Relaxed crystal structures

Rb2Rh3Te6 (C2/m), relaxed in rev-vdW-DF2:
{"group": "C2/m", "cell": {"a": 6.926, "b": 11.894, "c": 8.649, "beta": 105.09}, "sites": [["Rb", "4g", 0, 0.1676, 0], ["Rh", "2c", 0, 0, 0.5], ["Rh", "4h", 0, 0.3325, 0.5], ["Te", "4i", 0.2812, 0, 0.335], ["Te", "8j", 0.2228, 0.1652, 0.6637]]}

Sc5SbTe5 (C2/m), relaxed in rev-vdW-DF2:
{"group": "C2/m", "cell": {"a": 12.965, "b": 5.844, "c": 8.2, "beta": 108.3}, "sites": [["Sc", "2a", 0, 0, 0], ["Sc", "4i", 0.3349, 0, 0.1675], ["Sc", "4i", 0.3377, 0, 0.6686], ["Sb", "2b", 0, 0.5, 0], ["Te", "2d", 0, 0.5, 0.5], ["Te", "4i", 0.1637, 0, 0.338], ["Te", "4i", 0.1649, 0, 0.8274]]}

Sc5SbTe5 (Cm), relaxed in rev-vdW-DF2:
{"group": "Cm", "cell": {"a": 7.133, "b": 12.303, "c": 7.125, "beta": 109.79}, "sites": [["Sc", "4b", 0, 0.1616, 0], ["Sc", "2a", 0.0023, 0, 0.4902], ["Sc", "4b", -0.0118, 0.3321, 0.4899], ["Sb", "2a", 0.2563, 0, 0.2386], ["Te", "2a", 0.7416, 0, 0.7433], ["Te", "4b", 0.237, 0.3385, 0.2373], ["Te", "4b", 0.7514, 0.3354, 0.7504]]}

Sc2ZrTe4 (C2/m), relaxed in rev-vdW-DF2:
{"group": "C2/m", "cell": {"a": 15.03, "b": 4.082, "c": 7.255, "beta": 118.54}, "sites": [["Sc", "4i", 0.2474, 0, 0.2244], ["Zr", "2a", 0, 0, 0], ["Te", "4i", 0.1163, 0, 0.7757], ["Te", "4i", 0.3735, 0, 0.6959]]}

MgSc2Te4 (C2/m), relaxed in rev-vdW-DF2:
{"group": "C2/m", "cell": {"a": 15.439, "b": 4.126, "c": 7.15, "beta": 118.32}, "sites": [["Sc", "4i", 0.2559, 0, 0.2375], ["Mg", "2a", 0, 0, 0], ["Te", "4i", 0.1188, 0, 0.7829], ["Te", "4i", 0.3689, 0, 0.7045]]}
